Relaxed surfaces of RhLiZn6F28K10N2H8 (P1)

Miller indices refer to the conventional cell with roughly a = 8.1 Å, b = 8.1 Å, c = 10.8 Å, alpha = 79.2°, beta = 79.2°, gamma = 90.0°. A slab's termination, or an adsorbate's site, needn't be the most stable one. Unless it was free, the lattice is the bulk crystal's, which may come from another functional.

A (001) slab (28 F, 8 H, 10 K, 1 Li, 2 N, 1 Rh and 6 Zn atoms), relaxed in r2SCAN+rVV10 with the first 16 atoms held:
56
Lattice="8.0859 0 0 -0.0003 8.0902 0 0 0 23.7293" pbc="T T F"
H 0.845 0.066 11.155
H 3.203 3.984 11.153
H 4.869 4.086 11.206
H 7.264 8.053 11.207
N 0.025 0.018 11.781
K 4.027 0.027 11.767
K 0.021 4.024 11.767
N 4.022 4.033 11.78
F 2.022 6.07 11.943
F 6.067 6.072 11.877
F 2.022 2.024 12
F 6.067 2.024 11.954
H 8.065 0.863 12.342
H 4.066 3.189 12.343
H 3.967 4.856 12.38
H 0.08 7.287 12.384
F 2.023 2.025 7.803
F 6.068 2.025 7.813
F 2.023 6.071 7.834
F 6.067 6.071 7.818
K 0.079 0.092 8.018
K 3.96 0.084 7.996
K 0.086 3.966 7.995
K 3.966 3.956 8.02
Li 2.02 2.023 9.679
Zn 6.067 2.025 9.784
Zn 2.023 6.07 9.798
Zn 6.066 6.07 9.756
F 4.089 1.976 9.902
F 8.045 2.074 9.902
F 2.038 4.064 9.949
F 6.057 4.062 9.926
F 8.083 6.015 9.884
F 4.049 6.126 9.885
F 2.009 8.077 9.949
F 6.077 8.078 9.926
Zn 6.066 6.07 13.828
Zn 6.066 2.025 13.886
F 0.017 6.064 13.919
Zn 2.023 6.07 13.878
F 4.029 6.078 13.917
F 2.051 0.047 13.991
F 6.037 0.015 13.957
F 0.046 2.048 13.975
Rh 2.023 2.025 13.956
F 4 2.003 13.974
F 1.995 4.003 13.988
F 6.095 4.036 13.956
K 4.111 4.108 15.737
K 8.021 8.033 15.738
K 8.023 4.117 15.771
K 4.109 8.023 15.771
F 6.066 2.026 15.878
F 2.024 6.069 15.867
F 6.066 6.07 15.881
F 2.023 2.026 15.964
